Relaxed structures from a DFT study of an adlayer of SiCl on Si-terminated hexagonal MoSi2(10-11)

They can include metastable forms and reference structures, such as a clean host or a free molecule. Learned potentials proposed many of the starting structures, and made any amorphous part.

A slab (ClMo18Si43), relaxed in rev-vdW-DF2 with the first 27 atoms held:
62
Lattice="10.3614 0 0 -1.1248 10.3002 0 0 0 25" pbc="T T F"
Si 4.466 0.665 6
Si 9.451 2.389 6.018
Si 7.545 4.098 6
Si 2.169 5.822 6.018
Si 0.262 7.532 6
Si 5.248 9.255 6.018
Si 1.502 1.751 6.596
Si 4.58 5.184 6.596
Si 7.659 8.617 6.596
Si 7.383 1.099 7.139
Mo 5.476 2.832 7.148
Si 0.1 4.532 7.139
Mo 8.555 6.265 7.148
Si 3.179 7.965 7.139
Mo 1.273 9.699 7.148
Mo 9.818 0.487 7.717
Mo 2.536 3.92 7.717
Mo 5.614 7.354 7.717
Si 3.408 1.566 8.296
Mo 8.417 3.292 8.287
Si 6.487 4.999 8.296
Mo 1.134 6.726 8.287
Si -0.796 8.433 8.296
Mo 4.213 10.159 8.287
Si 0.491 2.657 8.839
Si 3.57 6.09 8.839
Si 6.649 9.524 8.839
Si 1.397 0.375 9.357
Si 6.364 2.112 9.428
Si 4.462 3.803 9.386
Si 9.447 5.527 9.432
Si 7.547 7.235 9.376
Si 2.156 8.949 9.413
Si 8.768 1.491 10.071
Si 1.503 4.911 10.091
Si 4.569 8.346 10.102
Mo 2.38 2.546 10.48
Mo 5.415 5.984 10.494
Mo 8.482 9.432 10.492
Si 4.25 0.767 10.55
Si 7.368 4.269 10.597
Si 0.053 7.701 10.572
Mo 6.708 0.216 11.144
Mo 9.831 3.62 11.197
Mo 2.493 7.061 11.165
Mo 8.329 6.483 11.613
Mo 1.028 9.9 11.585
Mo 5.314 3.006 11.658
Si 0.284 1.24 11.805
Si 3.457 4.739 11.871
Si 6.467 8.156 11.882
Si 0.371 5.884 12.23
Si 7.76 2.427 12.255
Si 3.418 9.198 12.314
Si 1.58 3.533 12.826
Si 6.278 5.17 12.848
Si 9.372 8.612 12.828
Si 8.697 0.029 12.871
Si 2.986 1.624 12.85
Si 4.596 6.936 12.877
Si 5.422 0.981 13.254
Cl 6.001 0.981 15.251

A slab (ClMo18Si43), relaxed in rev-vdW-DF2 with the first 27 atoms held:
62
Lattice="10.3614 0 0 -1.1248 10.3002 0 0 0 25" pbc="T T F"
Si 4.466 0.665 6
Si 9.451 2.389 6.018
Si 7.545 4.098 6
Si 2.169 5.822 6.018
Si 0.262 7.532 6
Si 5.248 9.255 6.018
Si 1.502 1.751 6.596
Si 4.58 5.184 6.596
Si 7.659 8.617 6.596
Si 7.383 1.099 7.139
Mo 5.476 2.832 7.148
Si 0.1 4.532 7.139
Mo 8.555 6.265 7.148
Si 3.179 7.965 7.139
Mo 1.273 9.699 7.148
Mo 9.818 0.487 7.717
Mo 2.536 3.92 7.717
Mo 5.614 7.354 7.717
Si 3.408 1.566 8.296
Mo 8.417 3.292 8.287
Si 6.487 4.999 8.296
Mo 1.134 6.726 8.287
Si -0.796 8.433 8.296
Mo 4.213 10.159 8.287
Si 0.491 2.657 8.839
Si 3.57 6.09 8.839
Si 6.649 9.524 8.839
Si 1.39 0.367 9.39
Si 6.365 2.094 9.435
Si 4.461 3.807 9.378
Si 7.554 7.228 9.366
Si 2.164 8.992 9.42
Si 9.458 5.513 9.455
Si 8.785 1.455 10.076
Si 4.582 8.359 10.066
Si 1.465 4.933 10.169
Mo 2.33 2.552 10.478
Si 7.325 4.27 10.549
Mo 5.422 6.001 10.481
Si 0.058 7.627 10.544
Mo 8.53 9.396 10.485
Si 4.276 0.843 10.596
Mo 2.553 7.117 11.114
Mo 6.738 0.182 11.202
Mo 9.746 3.574 11.151
Mo 5.235 3.06 11.617
Mo 8.344 6.472 11.626
Mo 1.09 9.884 11.626
Si 6.475 8.116 11.806
Si 0.367 1.284 11.894
Si 3.361 4.747 11.893
Si 7.625 2.435 12.194
Si 3.524 9.308 12.236
Si 8.836 0.109 12.839
Si 3.183 1.731 12.832
Si 1.503 3.515 12.85
Si 6.277 5.191 12.821
Si 4.542 6.89 12.841
Si 0.673 6.966 12.818
Si 9.147 8.544 12.856
Si 9.765 4.976 13.209
Cl 9.322 4.578 15.204

A slab (ClMo18Si43), relaxed in rev-vdW-DF2 with the first 27 atoms held:
62
Lattice="10.3614 0 0 -1.1248 10.3002 0 0 0 25" pbc="T T F"
Si 4.466 0.665 6
Si 9.451 2.389 6.018
Si 7.545 4.098 6
Si 2.169 5.822 6.018
Si 0.262 7.532 6
Si 5.248 9.255 6.018
Si 1.502 1.751 6.596
Si 4.58 5.184 6.596
Si 7.659 8.617 6.596
Si 7.383 1.099 7.139
Mo 5.476 2.832 7.148
Si 0.1 4.532 7.139
Mo 8.555 6.265 7.148
Si 3.179 7.965 7.139
Mo 1.273 9.699 7.148
Mo 9.818 0.487 7.717
Mo 2.536 3.92 7.717
Mo 5.614 7.354 7.717
Si 3.408 1.566 8.296
Mo 8.417 3.292 8.287
Si 6.487 4.999 8.296
Mo 1.134 6.726 8.287
Si -0.796 8.433 8.296
Mo 4.213 10.159 8.287
Si 0.491 2.657 8.839
Si 3.57 6.09 8.839
Si 6.649 9.524 8.839
Si 1.41 0.357 9.354
Si 6.347 2.102 9.428
Si 4.467 3.808 9.368
Si 9.432 5.55 9.425
Si 7.547 7.236 9.386
Si 2.17 8.96 9.42
Si 8.738 1.486 10.09
Si 1.471 4.922 10.087
Si 4.57 8.341 10.072
Mo 2.317 2.559 10.511
Mo 5.433 5.987 10.467
Mo 8.506 9.444 10.489
Si 4.283 0.832 10.592
Si 7.348 4.248 10.613
Si 0.084 7.689 10.608
Mo 9.775 3.639 11.117
Mo 6.727 0.16 11.178
Mo 2.522 7.059 11.169
Mo 5.237 3.068 11.611
Mo 8.359 6.486 11.637
Mo 1.091 9.882 11.607
Si 0.375 1.206 11.679
Si 3.406 4.731 11.796
Si 6.46 8.105 11.818
Si 3.493 9.255 12.235
Si 7.529 2.352 12.282
Si 0.413 5.82 12.273
Si 3.238 1.723 12.824
Si 6.292 5.183 12.826
Si 4.546 6.856 12.832
Si 9.407 8.597 12.837
Si 1.436 3.492 12.879
Si 7.618 10.275 12.869
Si 9.569 2.35 13.455
Cl 9.464 2.663 15.508

A slab (Cl2Mo18Si44), relaxed in rev-vdW-DF2 with the first 27 atoms held:
64
Lattice="10.3614 0 0 -1.1248 10.3002 0 0 0 25" pbc="T T F"
Si 4.466 0.665 6
Si 9.451 2.389 6.018
Si 7.545 4.098 6
Si 2.169 5.822 6.018
Si 0.262 7.532 6
Si 5.248 9.255 6.018
Si 1.502 1.751 6.596
Si 4.58 5.184 6.596
Si 7.659 8.617 6.596
Si 7.383 1.099 7.139
Mo 5.476 2.832 7.148
Si 0.1 4.532 7.139
Mo 8.555 6.265 7.148
Si 3.179 7.965 7.139
Mo 1.273 9.699 7.148
Mo 9.818 0.487 7.717
Mo 2.536 3.92 7.717
Mo 5.614 7.354 7.717
Si 3.408 1.566 8.296
Mo 8.417 3.292 8.287
Si 6.487 4.999 8.296
Mo 1.134 6.726 8.287
Si -0.796 8.433 8.296
Mo 4.213 10.159 8.287
Si 0.491 2.657 8.839
Si 3.57 6.09 8.839
Si 6.649 9.524 8.839
Si 1.39 0.371 9.357
Si 6.355 2.083 9.416
Si 4.472 3.803 9.366
Si 9.446 5.541 9.423
Si 7.537 7.231 9.387
Si 2.159 8.942 9.414
Si 8.771 1.489 10.088
Si 1.503 4.913 10.064
Si 4.588 8.343 10.106
Si 4.232 0.759 10.545
Mo 2.365 2.551 10.492
Mo 5.454 5.967 10.498
Mo 8.477 9.426 10.5
Si 7.341 4.198 10.563
Si 0.062 7.7 10.567
Mo 9.835 3.665 11.138
Mo 6.703 0.218 11.167
Mo 2.538 7.055 11.184
Mo 5.256 2.994 11.616
Mo 8.384 6.439 11.65
Mo 1.008 9.901 11.582
Si 3.386 4.683 11.837
Si 0.26 1.265 11.856
Si 6.546 8.191 11.912
Si 0.471 5.92 12.235
Si 7.734 2.366 12.348
Si 3.383 9.231 12.315
Si 1.473 3.52 12.845
Si 9.346 8.6 12.846
Si 8.748 0.075 12.914
Si 2.961 1.64 12.855
Si 6.042 5.022 12.885
Si 4.682 6.984 12.855
Si 5.381 0.984 13.269
Si 8.525 4.409 13.282
Cl 5.99 1.044 15.257
Cl 9.193 4.482 15.253

A slab (Cl2Mo18Si44), relaxed in rev-vdW-DF2 with the first 27 atoms held:
64
Lattice="10.3614 0 0 -1.1248 10.3002 0 0 0 25" pbc="T T F"
Si 4.466 0.665 6
Si 9.451 2.389 6.018
Si 7.545 4.098 6
Si 2.169 5.822 6.018
Si 0.262 7.532 6
Si 5.248 9.255 6.018
Si 1.502 1.751 6.596
Si 4.58 5.184 6.596
Si 7.659 8.617 6.596
Si 7.383 1.099 7.139
Mo 5.476 2.832 7.148
Si 0.1 4.532 7.139
Mo 8.555 6.265 7.148
Si 3.179 7.965 7.139
Mo 1.273 9.699 7.148
Mo 9.818 0.487 7.717
Mo 2.536 3.92 7.717
Mo 5.614 7.354 7.717
Si 3.408 1.566 8.296
Mo 8.417 3.292 8.287
Si 6.487 4.999 8.296
Mo 1.134 6.726 8.287
Si -0.796 8.433 8.296
Mo 4.213 10.159 8.287
Si 0.491 2.657 8.839
Si 3.57 6.09 8.839
Si 6.649 9.524 8.839
Si 1.396 0.369 9.374
Si 6.358 2.105 9.429
Si 4.449 3.802 9.398
Si 7.547 7.226 9.371
Si 2.155 8.97 9.409
Si 9.463 5.51 9.456
Si 8.785 1.46 10.049
Si 4.585 8.363 10.088
Si 1.487 4.929 10.168
Mo 2.367 2.539 10.477
Si 7.332 4.274 10.548
Mo 5.418 5.999 10.493
Si 0.043 7.618 10.547
Mo 8.515 9.402 10.495
Si 4.254 0.767 10.569
Mo 6.744 0.219 11.144
Mo 2.552 7.117 11.111
Mo 9.78 3.574 11.155
Mo 8.335 6.467 11.625
Mo 1.042 9.885 11.602
Mo 5.287 3.017 11.666
Si 0.282 1.237 11.868
Si 3.429 4.778 11.926
Si 6.465 8.133 11.866
Si 7.716 2.446 12.185
Si 3.487 9.23 12.346
Si 1.543 3.584 12.822
Si 6.266 5.196 12.838
Si 0.685 6.954 12.815
Si 9.155 8.563 12.849
Si 8.743 0.089 12.874
Si 2.951 1.64 12.85
Si 4.573 6.946 12.887
Si 9.771 4.987 13.213
Si 5.432 0.96 13.277
Cl 6.098 1.056 15.248
Cl 9.318 4.554 15.199

A slab (Cl2Mo18Si44), relaxed in rev-vdW-DF2 with the first 27 atoms held:
64
Lattice="10.3614 0 0 -1.1248 10.3002 0 0 0 25" pbc="T T F"
Si 4.466 0.665 6
Si 9.451 2.389 6.018
Si 7.545 4.098 6
Si 2.169 5.822 6.018
Si 0.262 7.532 6
Si 5.248 9.255 6.018
Si 1.502 1.751 6.596
Si 4.58 5.184 6.596
Si 7.659 8.617 6.596
Si 7.383 1.099 7.139
Mo 5.476 2.832 7.148
Si 0.1 4.532 7.139
Mo 8.555 6.265 7.148
Si 3.179 7.965 7.139
Mo 1.273 9.699 7.148
Mo 9.818 0.487 7.717
Mo 2.536 3.92 7.717
Mo 5.614 7.354 7.717
Si 3.408 1.566 8.296
Mo 8.417 3.292 8.287
Si 6.487 4.999 8.296
Mo 1.134 6.726 8.287
Si -0.796 8.433 8.296
Mo 4.213 10.159 8.287
Si 0.491 2.657 8.839
Si 3.57 6.09 8.839
Si 6.649 9.524 8.839
Si 4.491 3.792 9.338
Si 1.386 0.372 9.386
Si 6.37 2.075 9.408
Si 9.425 5.543 9.422
Si 7.537 7.237 9.384
Si 2.159 8.973 9.432
Si 8.772 1.488 10.1
Si 1.471 4.926 10.078
Si 4.581 8.343 10.095
Mo 2.341 2.578 10.491
Mo 5.435 5.968 10.496
Mo 8.502 9.419 10.487
Si 4.267 0.822 10.574
Si 7.333 4.188 10.561
Si 0.086 7.709 10.601
Mo 6.711 0.194 11.158
Mo 9.817 3.65 11.152
Mo 2.555 7.065 11.159
Mo 5.258 3.006 11.578
Mo 8.345 6.453 11.65
Mo 1.056 9.921 11.631
Si 3.44 4.632 11.676
Si 0.271 1.243 11.876
Si 6.545 8.202 11.879
Si 0.311 5.879 12.238
Si 3.474 9.348 12.266
Si 7.626 2.322 12.356
Si 3.233 1.729 12.834
Si 4.662 7.011 12.838
Si 8.749 0.061 12.892
Si 1.409 3.378 12.87
Si 6.069 5.057 12.86
Si 9.326 8.617 12.85
Si 8.524 4.374 13.259
Si 2.251 5.703 13.452
Cl 9.157 4.446 15.242
Cl 2.441 6.044 15.482

A slab (Cl2Mo18Si44), relaxed in rev-vdW-DF2 with the first 27 atoms held:
64
Lattice="10.3614 0 0 -1.1248 10.3002 0 0 0 25" pbc="T T F"
Si 4.466 0.665 6
Si 9.451 2.389 6.018
Si 7.545 4.098 6
Si 2.169 5.822 6.018
Si 0.262 7.532 6
Si 5.248 9.255 6.018
Si 1.502 1.751 6.596
Si 4.58 5.184 6.596
Si 7.659 8.617 6.596
Si 7.383 1.099 7.139
Mo 5.476 2.832 7.148
Si 0.1 4.532 7.139
Mo 8.555 6.265 7.148
Si 3.179 7.965 7.139
Mo 1.273 9.699 7.148
Mo 9.818 0.487 7.717
Mo 2.536 3.92 7.717
Mo 5.614 7.354 7.717
Si 3.408 1.566 8.296
Mo 8.417 3.292 8.287
Si 6.487 4.999 8.296
Mo 1.134 6.726 8.287
Si -0.796 8.433 8.296
Mo 4.213 10.159 8.287
Si 0.491 2.657 8.839
Si 3.57 6.09 8.839
Si 6.649 9.524 8.839
Si 1.401 0.356 9.362
Si 6.349 2.102 9.424
Si 4.461 3.806 9.372
Si 9.424 5.523 9.413
Si 7.552 7.236 9.374
Si 2.169 8.971 9.425
Si 8.75 1.488 10.089
Si 1.485 4.918 10.102
Si 4.572 8.345 10.059
Mo 2.315 2.548 10.518
Mo 5.417 5.99 10.482
Mo 8.544 9.438 10.492
Si 4.288 0.828 10.592
Si 7.339 4.242 10.615
Si 0.057 7.625 10.563
Mo 9.794 3.632 11.135
Mo 2.523 7.077 11.125
Mo 6.754 0.165 11.172
Mo 5.225 3.06 11.608
Mo 8.326 6.481 11.617
Si 0.404 1.205 11.689
Mo 1.129 9.847 11.664
Si 6.418 8.084 11.823
Si 3.413 4.756 11.863
Si 7.51 2.363 12.296
Si 0.377 5.761 12.349
Si 3.584 9.291 12.26
Si 3.223 1.726 12.846
Si 6.251 5.186 12.835
Si 9.194 8.537 12.849
Si 8.701 0.013 12.866
Si 1.522 3.535 12.899
Si 4.5 6.908 12.875
Si 1.277 7.818 13.258
Si 9.553 2.348 13.442
Cl 1.865 7.851 15.251
Cl 9.565 2.669 15.493

A slab (Cl3Mo18Si45), relaxed in rev-vdW-DF2 with the first 27 atoms held:
66
Lattice="10.3614 0 0 -1.1248 10.3002 0 0 0 25" pbc="T T F"
Si 4.466 0.665 6
Si 9.451 2.389 6.018
Si 7.545 4.098 6
Si 2.169 5.822 6.018
Si 0.262 7.532 6
Si 5.248 9.255 6.018
Si 1.502 1.751 6.596
Si 4.58 5.184 6.596
Si 7.659 8.617 6.596
Si 7.383 1.099 7.139
Mo 5.476 2.832 7.148
Si 0.1 4.532 7.139
Mo 8.555 6.265 7.148
Si 3.179 7.965 7.139
Mo 1.273 9.699 7.148
Mo 9.818 0.487 7.717
Mo 2.536 3.92 7.717
Mo 5.614 7.354 7.717
Si 3.408 1.566 8.296
Mo 8.417 3.292 8.287
Si 6.487 4.999 8.296
Mo 1.134 6.726 8.287
Si -0.796 8.433 8.296
Mo 4.213 10.159 8.287
Si 0.491 2.657 8.839
Si 3.57 6.09 8.839
Si 6.649 9.524 8.839
Si 1.385 0.366 9.369
Si 6.356 2.086 9.41
Si 4.464 3.8 9.369
Si 9.434 5.519 9.41
Si 7.542 7.233 9.369
Si 2.152 8.952 9.41
Si 8.79 1.48 10.078
Si 1.507 4.913 10.078
Si 4.585 8.347 10.078
Mo 2.362 2.543 10.501
Mo 5.441 5.977 10.501
Mo 8.52 9.41 10.501
Si 4.243 0.758 10.555
Si 7.322 4.191 10.555
Si 0.039 7.624 10.555
Mo 6.749 0.232 11.145
Mo 9.828 3.665 11.145
Mo 2.545 7.099 11.145
Mo 5.244 2.997 11.613
Mo 8.323 6.43 11.613
Mo 1.04 9.863 11.613
Si 0.3 1.282 11.877
Si 3.379 4.715 11.877
Si 6.458 8.149 11.877
Si 7.707 2.393 12.329
Si 0.425 5.827 12.329
Si 3.503 9.261 12.329
Si 8.772 0.103 12.869
Si 2.941 1.609 12.883
Si 1.489 3.536 12.869
Si 6.02 5.042 12.883
Si 4.568 6.97 12.868
Si 9.099 8.476 12.882
Si 5.41 0.973 13.29
Si 8.489 4.406 13.29
Si 1.207 7.839 13.289
Cl 6.093 1.078 15.252
Cl 9.172 4.512 15.252
Cl 1.891 7.944 15.252

A slab (Cl3Mo18Si45), relaxed in rev-vdW-DF2 with the first 27 atoms held:
66
Lattice="10.3614 0 0 -1.1248 10.3002 0 0 0 25" pbc="T T F"
Si 4.466 0.665 6
Si 9.451 2.389 6.018
Si 7.545 4.098 6
Si 2.169 5.822 6.018
Si 0.262 7.532 6
Si 5.248 9.255 6.018
Si 1.502 1.751 6.596
Si 4.58 5.184 6.596
Si 7.659 8.617 6.596
Si 7.383 1.099 7.139
Mo 5.476 2.832 7.148
Si 0.1 4.532 7.139
Mo 8.555 6.265 7.148
Si 3.179 7.965 7.139
Mo 1.273 9.699 7.148
Mo 9.818 0.487 7.717
Mo 2.536 3.92 7.717
Mo 5.614 7.354 7.717
Si 3.408 1.566 8.296
Mo 8.417 3.292 8.287
Si 6.487 4.999 8.296
Mo 1.134 6.726 8.287
Si -0.796 8.433 8.296
Mo 4.213 10.159 8.287
Si 0.491 2.657 8.839
Si 3.57 6.09 8.839
Si 6.649 9.524 8.839
Si 4.486 3.784 9.349
Si 1.388 0.372 9.37
Si 6.366 2.078 9.409
Si 9.426 5.543 9.418
Si 7.532 7.235 9.384
Si 2.148 8.951 9.414
Si 8.777 1.486 10.072
Si 1.481 4.914 10.058
Si 4.584 8.345 10.104
Mo 2.382 2.569 10.493
Mo 5.431 5.96 10.517
Mo 8.491 9.422 10.494
Si 4.246 0.746 10.56
Si 7.337 4.193 10.563
Si 0.065 7.704 10.582
Mo 6.724 0.222 11.143
Mo 9.84 3.655 11.136
Mo 2.549 7.056 11.159
Mo 5.286 2.971 11.631
Mo 1.019 9.915 11.607
Si 3.463 4.635 11.67
Mo 8.342 6.448 11.653
Si 0.238 1.232 11.858
Si 6.552 8.221 11.895
Si 0.317 5.896 12.22
Si 7.743 2.366 12.338
Si 3.402 9.227 12.364
Si 1.396 3.429 12.843
Si 8.731 0.075 12.916
Si 3.014 1.651 12.855
Si 6.061 5.039 12.896
Si 4.681 7.032 12.864
Si 9.317 8.609 12.856
Si 5.448 0.93 13.274
Si 8.555 4.397 13.274
Si 2.256 5.708 13.449
Cl 9.233 4.459 15.243
Cl 6.086 1.036 15.252
Cl 2.431 6.063 15.477

A slab (Cl3Mo18Si45), relaxed in rev-vdW-DF2 with the first 27 atoms held:
66
Lattice="10.3614 0 0 -1.1248 10.3002 0 0 0 25" pbc="T T F"
Si 4.466 0.665 6
Si 9.451 2.389 6.018
Si 7.545 4.098 6
Si 2.169 5.822 6.018
Si 0.262 7.532 6
Si 5.248 9.255 6.018
Si 1.502 1.751 6.596
Si 4.58 5.184 6.596
Si 7.659 8.617 6.596
Si 7.383 1.099 7.139
Mo 5.476 2.832 7.148
Si 0.1 4.532 7.139
Mo 8.555 6.265 7.148
Si 3.179 7.965 7.139
Mo 1.273 9.699 7.148
Mo 9.818 0.487 7.717
Mo 2.536 3.92 7.717
Mo 5.614 7.354 7.717
Si 3.408 1.566 8.296
Mo 8.417 3.292 8.287
Si 6.487 4.999 8.296
Mo 1.134 6.726 8.287
Si -0.796 8.433 8.296
Mo 4.213 10.159 8.287
Si 0.491 2.657 8.839
Si 3.57 6.09 8.839
Si 6.649 9.524 8.839
Si 1.38 0.369 9.374
Si 6.361 2.097 9.411
Si 4.466 3.805 9.362
Si 9.459 5.504 9.414
Si 7.546 7.217 9.405
Si 2.152 8.954 9.391
Si 4.549 8.339 10.023
Si 8.779 1.465 10.088
Si 1.516 4.892 10.06
Si 4.236 0.777 10.519
Mo 2.372 2.542 10.494
Mo 5.466 5.991 10.514
Si 0.079 7.655 10.504
Si 7.35 4.206 10.568
Mo 8.488 9.38 10.577
Mo 6.664 0.23 11.129
Mo 2.54 7.044 11.121
Mo 9.838 3.647 11.162
Mo 5.25 3.017 11.615
Mo 1.071 9.886 11.591
Mo 8.399 6.421 11.732
Si 6.378 8.164 11.796
Si 0.275 1.225 11.899
Si 3.379 4.694 11.891
Si 3.479 9.195 12.246
Si 0.515 5.919 12.26
Si 7.67 2.405 12.374
Si 8.648 0.096 12.835
Si 2.973 1.66 12.848
Si -0.554 8.444 12.815
Si 1.478 3.531 12.859
Si 6.059 5.036 12.887
Si 4.521 6.928 12.866
Si 5.385 1.061 13.236
Si 8.592 4.397 13.31
Si 7.733 8.207 13.773
Cl 5.908 0.941 15.245
Cl 9.266 4.448 15.279
Cl 7.273 7.673 15.719

A slab (Cl3Mo18Si45), relaxed in rev-vdW-DF2 with the first 27 atoms held:
66
Lattice="10.3614 0 0 -1.1248 10.3002 0 0 0 25" pbc="T T F"
Si 4.466 0.665 6
Si 9.451 2.389 6.018
Si 7.545 4.098 6
Si 2.169 5.822 6.018
Si 0.262 7.532 6
Si 5.248 9.255 6.018
Si 1.502 1.751 6.596
Si 4.58 5.184 6.596
Si 7.659 8.617 6.596
Si 7.383 1.099 7.139
Mo 5.476 2.832 7.148
Si 0.1 4.532 7.139
Mo 8.555 6.265 7.148
Si 3.179 7.965 7.139
Mo 1.273 9.699 7.148
Mo 9.818 0.487 7.717
Mo 2.536 3.92 7.717
Mo 5.614 7.354 7.717
Si 3.408 1.566 8.296
Mo 8.417 3.292 8.287
Si 6.487 4.999 8.296
Mo 1.134 6.726 8.287
Si -0.796 8.433 8.296
Mo 4.213 10.159 8.287
Si 0.491 2.657 8.839
Si 3.57 6.09 8.839
Si 6.649 9.524 8.839
Si 7.571 7.214 9.347
Si 1.4 0.35 9.357
Si 6.339 2.109 9.418
Si 4.46 3.81 9.376
Si 9.441 5.508 9.408
Si 2.155 8.963 9.418
Si 8.746 1.477 10.066
Si 1.486 4.918 10.095
Si 4.557 8.353 10.052
Mo 2.316 2.544 10.522
Mo 5.431 6.011 10.489
Mo 8.521 9.423 10.523
Si 4.284 0.845 10.588
Si 7.346 4.244 10.594
Si 0.065 7.613 10.571
Mo 6.746 0.194 11.143
Mo 9.796 3.609 11.143
Mo 2.557 7.076 11.151
Mo 5.235 3.068 11.617
Mo 8.361 6.44 11.605
Si 0.404 1.217 11.653
Si 6.515 8.042 11.652
Mo 1.102 9.848 11.662
Si 3.368 4.703 11.844
Si 3.449 9.308 12.212
Si 7.54 2.411 12.259
Si 0.381 5.751 12.376
Si 6.308 5.163 12.84
Si 8.757 0.02 12.863
Si 3.216 1.725 12.852
Si 1.508 3.517 12.918
Si 4.508 6.821 12.879
Si 9.225 8.484 12.875
Si 1.315 7.781 13.265
Si 9.556 2.312 13.455
Si 5.395 9.132 13.477
Cl 1.948 7.869 15.244
Cl 9.522 2.66 15.501
Cl 5.4 9.5 15.516

A slab (Cl4Mo18Si46), relaxed in rev-vdW-DF2 with the first 27 atoms held:
68
Lattice="10.3614 0 0 -1.1248 10.3002 0 0 0 25" pbc="T T F"
Si 4.466 0.665 6
Si 9.451 2.389 6.018
Si 7.545 4.098 6
Si 2.169 5.822 6.018
Si 0.262 7.532 6
Si 5.248 9.255 6.018
Si 1.502 1.751 6.596
Si 4.58 5.184 6.596
Si 7.659 8.617 6.596
Si 7.383 1.099 7.139
Mo 5.476 2.832 7.148
Si 0.1 4.532 7.139
Mo 8.555 6.265 7.148
Si 3.179 7.965 7.139
Mo 1.273 9.699 7.148
Mo 9.818 0.487 7.717
Mo 2.536 3.92 7.717
Mo 5.614 7.354 7.717
Si 3.408 1.566 8.296
Mo 8.417 3.292 8.287
Si 6.487 4.999 8.296
Mo 1.134 6.726 8.287
Si -0.796 8.433 8.296
Mo 4.213 10.159 8.287
Si 0.491 2.657 8.839
Si 3.57 6.09 8.839
Si 6.649 9.524 8.839
Si 4.483 3.78 9.341
Si 1.381 0.369 9.382
Si 6.375 2.087 9.401
Si 9.444 5.51 9.406
Si 7.54 7.215 9.402
Si 2.145 8.957 9.395
Si 1.489 4.897 10.039
Si 4.542 8.338 10.026
Si 8.791 1.461 10.074
Si 4.252 0.76 10.533
Mo 2.386 2.563 10.497
Mo 5.439 5.974 10.547
Si 0.086 7.671 10.517
Si 7.351 4.205 10.567
Mo 8.498 9.373 10.581
Mo 6.693 0.226 11.101
Mo 2.541 7.046 11.109
Mo 9.853 3.645 11.168
Mo 5.292 2.978 11.629
Mo 1.086 9.904 11.605
Si 3.463 4.626 11.652
Mo 8.368 6.428 11.74
Si 6.407 8.194 11.773
Si 0.254 1.184 11.907
Si 0.376 5.9 12.22
Si 3.489 9.212 12.316
Si 7.698 2.393 12.353
Si 8.624 0.082 12.846
Si 3.059 1.661 12.85
Si -0.564 8.486 12.827
Si 1.421 3.42 12.85
Si 6.091 5.029 12.901
Si 4.555 6.977 12.879
Si 5.468 0.976 13.253
Si 8.607 4.373 13.307
Si 2.322 5.704 13.472
Si 7.738 8.205 13.79
Cl 6.091 0.972 15.24
Cl 9.293 4.425 15.27
Cl 2.325 6.075 15.514
Cl 7.297 7.657 15.734

A slab (Cl4Mo18Si46), relaxed in rev-vdW-DF2 with the first 27 atoms held:
68
Lattice="10.3614 0 0 -1.1248 10.3002 0 0 0 25" pbc="T T F"
Si 4.466 0.665 6
Si 9.451 2.389 6.018
Si 7.545 4.098 6
Si 2.169 5.822 6.018
Si 0.262 7.532 6
Si 5.248 9.255 6.018
Si 1.502 1.751 6.596
Si 4.58 5.184 6.596
Si 7.659 8.617 6.596
Si 7.383 1.099 7.139
Mo 5.476 2.832 7.148
Si 0.1 4.532 7.139
Mo 8.555 6.265 7.148
Si 3.179 7.965 7.139
Mo 1.273 9.699 7.148
Mo 9.818 0.487 7.717
Mo 2.536 3.92 7.717
Mo 5.614 7.354 7.717
Si 3.408 1.566 8.296
Mo 8.417 3.292 8.287
Si 6.487 4.999 8.296
Mo 1.134 6.726 8.287
Si -0.796 8.433 8.296
Mo 4.213 10.159 8.287
Si 0.491 2.657 8.839
Si 3.57 6.09 8.839
Si 6.649 9.524 8.839
Si 1.375 0.361 9.39
Si 6.36 2.104 9.4
Si 4.458 3.803 9.367
Si 9.445 5.495 9.407
Si 7.545 7.216 9.382
Si 2.15 8.953 9.398
Si 4.556 8.339 10.012
Si 8.791 1.468 10.08
Si 1.518 4.894 10.069
Si 4.24 0.77 10.53
Mo 2.368 2.531 10.505
Mo 5.454 5.984 10.521
Si 0.072 7.596 10.514
Si 7.337 4.209 10.557
Mo 8.506 9.374 10.586
Mo 6.695 0.241 11.085
Mo 2.569 7.074 11.129
Mo 9.836 3.651 11.18
Mo 5.25 3.003 11.617
Mo 1.101 9.839 11.635
Mo 8.35 6.44 11.674
Si 6.385 8.191 11.803
Si 0.305 1.226 11.908
Si 3.373 4.683 11.882
Si 7.681 2.408 12.34
Si 0.405 5.84 12.337
Si 3.571 9.269 12.278
Si 8.628 0.114 12.829
Si -0.736 8.45 12.79
Si 2.986 1.62 12.881
Si 1.506 3.517 12.873
Si 6.026 5.029 12.902
Si 4.542 6.961 12.85
Si 5.449 1.049 13.264
Si 8.51 4.436 13.312
Si 1.505 7.694 13.306
Si 7.643 8.239 13.856
Cl 6.081 0.985 15.247
Cl 9.21 4.525 15.272
Cl 2.153 7.839 15.273
Cl 7.176 7.722 15.797
